Relaxed point defects in GaNaAs2Sr2Te2Li2 (P21/c)

Each is one defect in a periodic cell, named by the atoms that it adds and removes. Nearby atoms may have rearranged, and its site needn't be the most stable one. Unless it was free, the lattice is the bulk crystal's, which may come from another functional.

One Te vacancy (As16Ga8Li16Na8Sr16Te15), relaxed in r2SCAN+rVV10:
79
Lattice="-0.0071 9.1302 -7.7538 0 -18.2604 0 -14.9915 9.1302 -7.7937" pbc="T T T"
Sr -11.403 14.808 -13.675
Sr -11.403 5.67 -13.614
Sr -11.353 1.129 -13.515
Sr -11.352 10.239 -13.517
Te -9.377 -1.198 -12.35
Na -14.029 -1.031 -12.311
Te -9.378 7.926 -12.254
Na -14.044 8.088 -12.335
Ga -14.053 12.45 -12.254
Te -9.369 12.586 -12.318
Ga -14.054 3.335 -12.249
Te -9.368 3.469 -12.237
As -13.363 -3.608 -11.227
As -13.38 5.531 -11.191
Li -8.422 -3.432 -11.026
Li -8.446 1.136 -11.025
Li -8.449 10.276 -11.018
As -13.146 1.357 -10.829
Li -8.467 5.703 -10.822
As -13.166 10.451 -10.839
Sr -11.389 -1.1 -9.753
Sr -11.345 -5.685 -9.656
Sr -11.447 8.017 -9.737
Sr -11.348 3.494 -9.614
As -1.821 -3.239 -8.583
As -1.823 5.895 -8.582
Na -14.025 -3.516 -8.465
Te -9.372 -8.039 -8.403
Li -6.586 -8.012 -8.402
Ga -14.056 -7.882 -8.373
Te -9.369 -3.387 -8.423
Li -6.548 -3.427 -8.413
Te -9.363 1.142 -8.402
Li -6.573 1.125 -8.407
Ga -14.05 1.244 -8.376
Na -14.034 5.617 -8.437
Li -6.496 5.678 -8.401
As -1.616 -8.175 -8.227
As -1.608 0.95 -8.229
As -13.373 -0.952 -7.332
Li -8.471 7.845 -7.252
As -13.383 8.185 -7.312
Ga -0.934 -1.247 -7.18
Li -8.437 3.485 -7.182
Ga -0.94 7.893 -7.17
Te -5.658 7.974 -7.159
Te -5.625 -5.752 -7.121
Li -8.446 -5.717 -7.117
Na -0.957 -5.609 -7.101
Li -8.418 -1.131 -7.117
Te -5.629 -1.128 -7.138
Te -5.625 3.39 -7.129
Na -0.956 3.515 -7.106
As -13.163 -5.885 -6.968
As -13.163 3.234 -6.963
Sr -3.644 -3.453 -5.895
Sr -3.627 5.683 -5.902
Sr -3.6 -8.043 -5.814
Sr -3.588 1.102 -5.808
As -1.815 -10.452 -4.704
As -1.826 -1.325 -4.711
Li -6.554 -10.271 -4.549
Li -6.577 -5.684 -4.523
Li -6.554 -1.149 -4.527
Li -6.57 3.434 -4.532
As -1.603 3.614 -4.351
As -1.607 -5.51 -4.347
Te -5.623 -12.568 -3.269
Ga -0.921 -12.451 -3.302
Te -5.619 -7.955 -3.252
Ga -0.935 -3.314 -3.295
Na -0.941 -8.073 -3.229
Te -5.647 -3.44 -3.244
Na -0.954 1.048 -3.227
Te -5.618 1.183 -3.248
Sr -3.632 -10.246 -2.026
Sr -3.634 -1.114 -2.026
Sr -3.586 -14.797 -1.929
Sr -3.581 -5.67 -1.932
